Relaxed structures: P4132 Ta3Al2C(100) on P63/mmc Ti3Al(0001)

3 cells of Ta3Al2C(100) on 5 of Ti3Al(0001), with [011] along [1-100]; the film is strained by −0.2% and −4.0% in the plane and +1.9% along its normal. The learned potential PET-MAD placed the film on the substrate, for up to three pairs of terminations. DFT then relaxed up to 6 Å on each side of the interface, with the rest of the substrate held and the rest of the film rigid, and the same atoms of each slab alone.

The interface (67 Al, 21 C, 63 Ta and 75 Ti atoms), relaxed in r2SCAN+rVV10:
226
Lattice="0 9.9428 0 -14.3512 -4.9714 0 0 0 35.84" pbc="T T F"
Al -8.615 -1.66 6.571
Al -11.485 3.312 6.571
Al -5.745 3.312 6.571
Al -0.004 3.312 6.571
Al -2.874 8.283 6.571
Ti -12.834 -4.098 6.678
Ti -11.484 -1.764 6.674
Ti -5.744 -1.764 6.674
Ti -13.007 0.877 6.671
Ti -9.964 0.874 6.678
Ti -7.267 0.877 6.671
Ti -4.223 0.874 6.678
Ti -1.526 0.877 6.671
Ti -8.614 3.208 6.674
Ti -2.873 3.208 6.674
Ti -10.137 5.848 6.671
Ti -7.094 5.845 6.678
Ti -4.396 5.848 6.671
Ti -1.353 5.845 6.678
Ti -0.003 8.179 6.674
Ti -14.35 -3.287 8.9
Ti -12.936 -0.84 8.899
Ti -10.024 -0.838 8.902
Ti -7.195 -0.84 8.899
Ti -4.283 -0.839 8.902
Ti -11.479 1.684 8.9
Ti -5.739 1.684 8.9
Ti -12.894 4.133 8.902
Ti -10.065 4.131 8.899
Ti -7.153 4.133 8.902
Ti -4.325 4.131 8.899
Ti -1.413 4.133 8.902
Ti -8.609 6.656 8.9
Ti -2.869 6.656 8.9
Ti -1.455 9.102 8.899
Al -11.48 -3.313 8.956
Al -8.61 1.658 8.956
Al -2.869 1.658 8.956
Al -5.74 6.63 8.956
Al 0.001 6.629 8.956
Ti -12.886 -4.126 11.241
Ti -11.481 -1.692 11.241
Al -8.611 -1.657 11.241
Ti -5.74 -1.692 11.241
Ti -12.946 0.846 11.241
Ti -10.016 0.846 11.241
Ti -7.205 0.846 11.241
Ti -4.276 0.846 11.241
Ti -1.465 0.846 11.241
Al -11.481 3.314 11.241
Ti -8.611 3.28 11.241
Al -5.74 3.314 11.241
Ti -2.87 3.28 11.241
Al 0 3.314 11.241
Ti -10.076 5.817 11.241
Ti -7.146 5.817 11.241
Ti -4.335 5.817 11.241
Ti -1.405 5.817 11.241
Al -2.87 8.286 11.241
Ti 0 8.251 11.241
Ti -1.481 4.135 13.236
Ti -7.178 -0.825 13.293
Al -8.63 1.72 13.413
Ti -10.119 -0.757 13.475
Ti -11.367 1.734 13.498
Ti -5.663 1.719 13.472
Ti -0.127 1.748 13.529
Ti -12.963 3.946 13.47
Ti -10.082 4.194 13.461
Ti -8.621 6.502 13.475
Al -5.752 6.612 13.513
Ti -12.959 -0.823 13.629
Ti -4.291 -0.744 13.578
Ti -4.305 4.134 13.617
Al -11.522 -3.303 13.691
Al -2.854 1.692 13.657
Ti -7.02 4.109 13.659
Ti -2.874 6.68 13.736
Al -0.036 6.524 13.781
Ti -1.385 9.169 13.767
Al -8.544 -1.693 15.266
Ti -7.03 0.844 15.279
Ti -1.587 4.421 15.467
Ti -13.475 5.263 15.548
Ti -5.943 -1.596 15.609
Al -11.259 3.621 15.719
Ti -8.597 3.227 15.773
Ti -9.68 0.749 15.877
Ti -4.557 5.757 15.877
Al -3.341 8.344 15.918
Al -13.66 -1.999 15.964
Ti -10.95 -1.817 16.23
Ti -12.062 1.008 16.188
Al -5.844 3.194 16.228
Ti -7.005 5.882 16.228
Ti -0.807 7.869 16.183
Ti -1.674 0.919 16.291
Ti -9.613 5.668 16.739
Ti -4.633 0.645 16.924
Ti -14.133 0.474 17.236
Al -3.412 3.269 17.292
Al -8.282 -1.698 17.626
Al -13.016 3.258 17.596
Ta -2.547 5.968 17.631
Ta -12.204 -3.937 17.727
Ta -7.462 1.034 17.717
Ta -10.222 3.005 18.204
Ta -5.371 7.994 18.203
Ta -0.699 3.031 18.285
Al -7.548 3.847 18.257
Al -2.6 8.818 18.292
Al -12.321 -1.142 18.417
C -5.725 0.146 18.718
C -10.497 5.09 18.724
Ta -5.087 5.125 18.712
Ta -9.904 0.163 18.841
Ta -0.269 0.17 18.837
C -1.041 5.127 18.851
Al -2.756 1.407 19.096
Al -12.32 1.393 19.227
Al -7.538 6.342 19.168
Ta -5.396 2.255 19.333
Ta -10.233 -2.763 19.358
Ta -0.611 7.213 19.41
Ta -7.359 -0.671 20.04
Ta -2.627 4.263 20.049
Al -8.21 2.135 20.14
Ta -12.142 4.281 20.07
Al -3.414 7.08 20.103
Al -13.011 -2.879 20.198
Ta -4.605 -0.304 20.533
C -9.398 -1.073 20.577
Ta -14.194 -0.316 20.587
C -14.179 3.91 20.613
C -4.653 3.938 20.561
Ta -9.421 4.655 20.586
Al -10.617 2.096 21.012
Al -1.089 2.089 21.005
Al -5.832 7.079 20.979
Ta -6.667 4.305 21.14
Ta -11.431 -0.695 21.182
Ta -1.867 9.259 21.154
Ta -8.616 -2.733 21.797
Ta -13.396 2.242 21.832
Ta -3.849 2.245 21.795
Al -11.281 -3.57 21.985
Al -6.506 1.411 21.955
Al -1.732 6.378 21.972
C -13.042 0.149 22.388
Ta -8.977 0.152 22.395
C -3.487 0.158 22.37
Ta -13.764 5.124 22.397
C -8.259 5.128 22.384
Ta -4.208 5.126 22.386
Al -6.499 -1.093 22.77
Al -11.279 3.876 22.788
Al -1.719 3.878 22.775
Ta -8.612 3.037 22.944
Ta -3.835 8.011 22.932
Ta -13.4 -1.936 22.956
Ta -11.441 0.985 23.615
Ta -1.874 0.985 23.615
Ta -6.658 5.956 23.615
Al -10.62 -1.79 23.766
Al -5.836 3.181 23.766
Al -1.052 8.153 23.766
C -14.198 -3.587 24.179
Ta -14.197 0.623 24.184
Ta -4.63 0.623 24.184
C -9.415 1.385 24.179
Ta -9.414 5.595 24.184
C -4.631 6.356 24.179
Al -8.203 -1.787 24.581
Al -12.986 3.184 24.581
Al -3.419 3.184 24.581
Ta -12.174 -3.977 24.733
Ta -7.391 0.995 24.733
Ta -2.607 5.966 24.733
Ta -10.22 3.041 25.372
Ta -0.652 3.041 25.372
Ta -5.436 8.012 25.372
Al -12.313 -1.095 25.563
Al -7.529 3.877 25.563
Al -2.745 8.848 25.563
Ta -9.86 0.158 25.967
C -5.817 0.173 25.956
Ta -0.293 0.158 25.967
C -10.601 5.144 25.956
Ta -5.076 5.129 25.967
C -1.033 5.144 25.956
Al -12.286 1.42 26.358
Al -2.719 1.42 26.358
Al -7.502 6.392 26.358
Ta -10.185 -2.706 26.556
Ta -5.402 2.265 26.556
Ta -0.618 7.236 26.556
Ta -7.379 -0.703 27.189
Ta -12.163 4.269 27.189
Ta -2.595 4.269 27.189
Al -12.988 -2.866 27.328
Al -8.205 2.106 27.328
Al -3.421 7.077 27.328
Ta -14.144 -0.272 27.646
Ta -4.577 -0.272 27.646
Ta -9.36 4.699 27.646
C -9.437 -1.081 27.748
C -14.221 3.891 27.748
C -4.654 3.891 27.748
Al -10.661 2.21 28.275
Al -1.093 2.21 28.275
Al -5.877 7.182 28.275
Ta -11.465 -0.701 28.472
Ta -6.681 4.271 28.472
Ta -1.897 9.242 28.472
Ta -8.729 -2.708 29.005
Ta -13.513 2.264 29.005
Ta -3.946 2.264 29.005
Al -11.258 -3.729 29.16
Al -6.474 1.242 29.16
Al -1.69 6.214 29.16
Ta -13.834 -4.707 29.258
C -13.032 0.32 29.339
Ta -9.05 0.265 29.258
C -3.464 0.32 29.339
Ta -4.266 5.236 29.258
C -8.248 5.291 29.339

The strained slab of P4132 Ta3Al2C(100) alone (42 Al, 21 C and 63 Ta atoms), relaxed in r2SCAN+rVV10:
126
Lattice="0 9.9428 0 -14.3512 -4.9714 0 0 0 25.6" pbc="T T F"
Al -8.295 -1.629 6.855
Al -13.078 3.342 6.855
Al -3.511 3.342 6.855
Ta -12.284 -4.057 7.127
Ta -7.5 0.914 7.127
Ta -2.716 5.885 7.127
Al -12.28 -1.235 7.689
Ta -10.244 3.053 7.654
Ta -0.676 3.053 7.654
Al -7.496 3.736 7.689
Ta -5.46 8.024 7.654
Al -2.712 8.707 7.689
C -5.748 0.152 8.031
C -10.532 5.123 8.031
C -0.965 5.123 8.031
Ta -9.861 0.194 8.329
Ta -0.294 0.194 8.329
Ta -5.078 5.165 8.329
Al -12.356 1.398 8.481
Al -2.789 1.398 8.481
Al -7.572 6.37 8.481
Ta -10.221 -2.793 8.768
Ta -5.437 2.178 8.768
Ta -0.653 7.15 8.768
Al -13.004 -2.86 9.538
Ta -7.372 -0.658 9.464
Al -8.22 2.111 9.538
Ta -12.156 4.313 9.464
Ta -2.589 4.313 9.464
Al -3.436 7.083 9.538
Ta -14.199 -0.322 9.91
Ta -4.631 -0.322 9.91
Ta -9.415 4.649 9.91
C -9.4 -1.093 9.967
C -14.184 3.878 9.967
C -4.616 3.878 9.967
Al -10.654 2.093 10.37
Al -1.086 2.093 10.37
Al -5.87 7.064 10.37
Ta -11.451 -0.706 10.556
Ta -6.667 4.265 10.556
Ta -1.884 9.236 10.556
Ta -8.634 -2.731 11.201
Ta -13.418 2.24 11.201
Ta -3.85 2.24 11.201
Al -11.293 -3.569 11.357
Al -6.51 1.403 11.357
Al -1.726 6.374 11.357
C -13.067 0.156 11.751
Ta -9 0.169 11.765
C -3.499 0.156 11.751
Ta -13.784 5.141 11.765
C -8.283 5.127 11.751
Ta -4.216 5.141 11.765
Al -6.51 -1.092 12.172
Al -11.294 3.879 12.172
Al -1.726 3.879 12.172
Ta -13.407 -1.925 12.338
Ta -8.623 3.046 12.338
Ta -3.839 8.018 12.338
Ta -11.457 0.987 13.001
Ta -1.89 0.987 13.001
Ta -6.674 5.959 13.001
Al -10.636 -1.787 13.152
Al -5.852 3.184 13.152
Al -1.068 8.156 13.152
C -14.214 -3.584 13.565
Ta -14.213 0.626 13.569
Ta -4.646 0.626 13.569
C -9.431 1.388 13.565
Ta -9.429 5.597 13.569
C -4.647 6.359 13.565
Al -8.219 -1.784 13.967
Al -13.002 3.187 13.967
Al -3.435 3.187 13.967
Ta -12.19 -3.974 14.118
Ta -7.406 0.998 14.118
Ta -2.623 5.969 14.118
Ta -10.236 3.044 14.757
Ta -0.668 3.044 14.757
Ta -5.452 8.015 14.757
Al -12.329 -1.092 14.948
Al -7.545 3.88 14.948
Al -2.761 8.851 14.948
C -5.833 0.175 15.342
C -10.617 5.147 15.342
C -1.049 5.147 15.342
Ta -9.876 0.161 15.352
Ta -0.308 0.161 15.352
Ta -5.092 5.132 15.352
Al -12.302 1.423 15.744
Al -2.735 1.423 15.744
Al -7.518 6.395 15.744
Ta -10.201 -2.704 15.942
Ta -5.418 2.268 15.942
Ta -0.634 7.239 15.942
Ta -7.395 -0.7 16.574
Ta -12.179 4.272 16.574
Ta -2.611 4.272 16.574
Al -13.004 -2.863 16.713
Al -8.221 2.109 16.713
Al -3.437 7.08 16.713
Ta -14.16 -0.269 17.032
Ta -4.593 -0.269 17.032
Ta -9.376 4.702 17.032
C -9.453 -1.078 17.133
C -14.237 3.894 17.133
C -4.669 3.894 17.133
Al -10.677 2.213 17.66
Al -1.109 2.213 17.66
Al -5.893 7.185 17.66
Ta -11.481 -0.698 17.857
Ta -6.697 4.274 17.857
Ta -1.913 9.245 17.857
Ta -8.745 -2.705 18.391
Ta -13.529 2.267 18.391
Ta -3.962 2.267 18.391
Al -11.274 -3.726 18.546
Al -6.49 1.245 18.546
Al -1.706 6.217 18.546
Ta -13.85 -4.704 18.644
Ta -9.066 0.268 18.644
Ta -4.282 5.239 18.644
C -13.047 0.323 18.725
C -3.48 0.323 18.725
C -8.264 5.294 18.725
